Relaxed point defects in Y2CoGe4 (Amm2)

Each is one defect in a periodic cell, named by the atoms that it adds and removes. Nearby atoms may have rearranged, and its site needn't be the most stable one. Unless it was free, the lattice is the bulk crystal's, which may come from another functional.

One Y vacancy (Co9Ge36Y17), relaxed in r2SCAN:
62
Lattice="0 -6.1864 -8.0224 0 0 -16.0449 12.1605 0 0" pbc="T T T"
Co 4.09 -4.072 -19.374
Co 8.107 -4.119 -19.375
Co 12.124 -4.072 -19.374
Ge 2.027 -4.235 -18.437
Ge 6.094 -4.125 -18.294
Ge 10.121 -4.125 -18.294
Ge 8.107 -2.054 -18.302
Ge 4.06 -2.048 -18.283
Ge 12.154 -2.048 -18.283
Y 0.012 -4.142 -16.119
Y 4.041 -4.142 -16.119
Y 8.107 -4.118 -16.103
Ge 2.027 -2.09 -15.259
Ge 6.056 -2.072 -15.195
Ge 10.158 -2.072 -15.195
Ge 8.107 -2.058 -13.633
Ge 0.066 -1.967 -13.616
Ge 3.987 -1.967 -13.616
Y 2.027 -4.106 -12.691
Y 6.068 -4.115 -12.708
Y 10.146 -4.115 -12.708
Y 6.06 0 -12.69
Y 10.154 0 -12.69
Co 4.09 -2.114 -11.351
Co 8.107 -2.067 -11.352
Co 12.124 -2.114 -11.351
Ge 2.027 -1.951 -10.415
Ge 4.06 -4.139 -10.261
Ge 8.107 -4.132 -10.279
Ge 12.154 -4.139 -10.261
Ge 6.094 -2.062 -10.272
Ge 10.121 -2.062 -10.272
Ge 0.038 0 -10.349
Ge 4.016 0 -10.349
Ge 8.107 0 -10.276
Y 8.107 -2.069 -8.081
Y 0.012 -2.045 -8.097
Y 4.041 -2.045 -8.097
Ge 2.027 -4.096 -7.237
Ge 6.056 -4.115 -7.173
Ge 10.158 -4.115 -7.173
Ge 2.027 0 -7.234
Ge 6.076 0 -7.233
Ge 10.138 0 -7.233
Ge 0.066 -4.219 -5.594
Ge 3.987 -4.219 -5.594
Ge 8.107 -4.129 -5.611
Ge 0.01 0 -5.618
Ge 4.043 0 -5.618
Ge 8.107 0 -5.621
Y 2.027 -2.08 -4.669
Y 6.068 -2.071 -4.686
Y 10.146 -2.071 -4.686
Co 4.055 0 -3.333
Co 8.107 0 -3.345
Co 12.159 0 -3.333
Ge 2.027 0 -2.283
Ge 6.084 0 -2.267
Ge 10.13 0 -2.267
Y 8.107 0 -0.057
Y 4.056 0 -0.048
Y 12.158 0 -0.048

One Co vacancy (Co8Ge36Y18), relaxed in r2SCAN:
62
Lattice="0 -6.1864 -8.0224 0 0 -16.0449 12.1605 0 0" pbc="T T T"
Co 4.035 -4.105 -19.357
Co 8.126 -4.105 -19.357
Co 0 -3.996 -19.347
Ge 0 -1.881 -18.355
Ge 2.013 -4.209 -18.291
Ge 10.147 -4.209 -18.291
Ge 6.08 -4.092 -18.302
Ge 4.117 -2.052 -18.283
Ge 8.043 -2.052 -18.283
Y 0 -4.131 -16.095
Y 4.053 -4.129 -16.095
Y 8.108 -4.129 -16.095
Y 0 0 -16.031
Ge 2.025 -2.068 -15.227
Ge 6.08 -2.055 -15.231
Ge 10.136 -2.068 -15.227
Ge 0 -2.042 -13.611
Ge 4.056 -2.048 -13.627
Ge 8.104 -2.048 -13.627
Y 2.043 -4.087 -12.701
Y 6.08 -4.117 -12.702
Y 10.117 -4.087 -12.701
Y 2.021 0 -12.699
Y 6.08 0 -12.675
Y 10.139 0 -12.699
Co 0 -2.191 -11.325
Co 4.035 -2.081 -11.334
Co 8.126 -2.081 -11.334
Ge 0 -4.305 -10.332
Ge 4.117 -4.134 -10.261
Ge 8.043 -4.134 -10.261
Ge 6.08 -2.095 -10.279
Ge 2.013 -1.978 -10.269
Ge 10.147 -1.978 -10.269
Ge 0 0 -10.283
Ge 4.016 0 -10.267
Ge 8.144 0 -10.267
Y 0 -2.055 -8.072
Y 4.053 -2.057 -8.073
Y 8.108 -2.057 -8.073
Ge 2.025 -4.119 -7.204
Ge 6.08 -4.132 -7.209
Ge 10.136 -4.119 -7.204
Ge 2.011 0 -7.171
Ge 6.08 0 -7.165
Ge 10.15 0 -7.171
Ge 0 -4.145 -5.589
Ge 4.056 -4.139 -5.604
Ge 8.104 -4.139 -5.604
Ge 4.048 0 -5.589
Ge 8.112 0 -5.589
Ge 0 0 -5.487
Y 2.043 -2.1 -4.679
Y 6.08 -2.069 -4.679
Y 10.117 -2.1 -4.679
Co 3.939 0 -3.3
Co 8.222 0 -3.3
Ge 1.805 0 -2.416
Ge 10.356 0 -2.416
Ge 6.08 0 -2.312
Y 4.055 0 -0.071
Y 8.105 0 -0.071

One Ge vacancy (Co9Ge35Y18, net moment 0.3 μB), relaxed in r2SCAN:
62
Lattice="0 -6.1864 -8.0224 0 0 -16.0449 12.1605 0 0" pbc="T T T"
Co 0.007 -4.106 -19.387
Co 4.046 -4.106 -19.387
Co 8.107 -4.147 -19.38
Ge 2.027 -4.239 -18.263
Ge 6.075 -4.099 -18.323
Ge 10.139 -4.099 -18.323
Ge 4.069 -2.062 -18.307
Ge 8.107 -2.078 -18.303
Ge 12.145 -2.062 -18.307
Y 4.107 -4.154 -16.114
Y 12.107 -4.154 -16.114
Y 8.107 -4.138 -16.11
Ge 2.027 -2.117 -15.265
Ge 6.074 -2.069 -15.242
Ge 10.14 -2.069 -15.242
Ge 8.107 -2.07 -13.642
Ge 0.004 -2.043 -13.643
Ge 4.05 -2.043 -13.643
Y 2.027 -4.12 -12.694
Y 6.058 -4.147 -12.716
Y 10.156 -4.147 -12.716
Y 2.027 0 -12.722
Y 6.068 0 -12.697
Y 10.146 0 -12.697
Co 0.007 -2.08 -11.365
Co 4.046 -2.08 -11.365
Co 8.107 -2.039 -11.358
Ge 4.069 -4.124 -10.285
Ge 8.107 -4.108 -10.281
Ge 12.145 -4.124 -10.285
Ge 6.075 -2.087 -10.301
Ge 10.139 -2.087 -10.301
Ge 0.076 0 -10.252
Ge 3.978 0 -10.252
Ge 8.107 0 -10.27
Ge 2.027 -1.947 -10.241
Y 4.107 -2.033 -8.092
Y 8.107 -2.049 -8.087
Y 12.107 -2.033 -8.092
Ge 2.027 -4.069 -7.243
Ge 6.074 -4.118 -7.22
Ge 10.14 -4.118 -7.22
Ge 6.118 0 -7.122
Ge 10.096 0 -7.122
Ge 0.047 0 -5.711
Ge 4.006 0 -5.711
Ge 0.004 -4.143 -5.621
Ge 4.05 -4.143 -5.621
Ge 8.107 -4.117 -5.62
Ge 8.107 0 -5.567
Y 2.027 -2.067 -4.671
Y 6.058 -2.039 -4.694
Y 10.156 -2.039 -4.694
Co 0.028 0 -3.366
Co 4.026 0 -3.366
Co 8.107 0 -3.29
Ge 2.027 0 -2.268
Ge 6.056 0 -2.276
Ge 10.158 0 -2.276
Y 0.012 0 -0.067
Y 4.041 0 -0.067
Y 8.107 0 -0.059

One interstitial N atom (Co7Ge28NY14, net moment 1.3 μB), relaxed in r2SCAN with the lattice free:
50
Lattice="4.0425 -8.2485 -0.0045 4.0495 6.1855 -8.108 8.0993 12.3799 0.007" pbc="T T T"
Ge 6.089 4.09 -7.282
Ge 10.109 4.088 -7.253
Ge 6.075 8.223 -7.328
Ge 10.175 8.237 -7.278
Ge 14.124 12.334 -7.273
Ge 14.168 8.246 -7.184
Ge 10.123 12.349 -7.196
Ge 8.018 -0.034 -5.788
Ge 8.18 8.233 -5.784
Ge 4.049 4.061 -5.655
Ge 8.097 4.092 -5.669
Ge 12.144 8.234 -5.618
Ge 8.111 12.373 -5.632
Ge 12.143 12.351 -5.619
Y 10.12 2.041 -4.751
Y 6.074 6.132 -4.778
Y 6.083 -2.078 -4.717
Y 6.097 2.014 -4.722
Y 10.107 6.17 -4.727
Y 10.108 10.279 -4.699
Y 10.121 14.422 -4.688
N 6.072 8.173 -3.869
Co 8.253 -0.062 -3.462
Co 7.934 8.192 -3.464
Co 4.074 4.131 -3.364
Co 8.07 4.137 -3.363
Co 4.09 -0.013 -3.336
Co 12.099 8.246 -3.332
Co 8.124 12.353 -3.339
Ge 6.067 -4.125 -2.305
Ge 4.086 -2.078 -2.278
Ge 2.048 0.007 -2.294
Ge 6.161 -0.022 -2.314
Ge 4.062 2.062 -2.27
Ge 8.068 2.054 -2.275
Ge 6.069 4.097 -2.27
Ge 10.118 4.126 -2.296
Ge 8.211 6.181 -2.251
Ge 12.095 6.173 -2.272
Ge 10.03 8.214 -2.317
Ge 8.135 10.286 -2.257
Ge 7.974 -2.071 -2.246
Ge 6.073 8.618 -1.966
Y 4.033 -4.151 -0.086
Y 4.074 -0.024 -0.085
Y 4.045 4.117 -0.058
Y 8.095 4.108 -0.055
Y 8.108 12.34 -0.065
Y 8.054 -0.032 -0.016
Y 8.135 8.214 -0.014
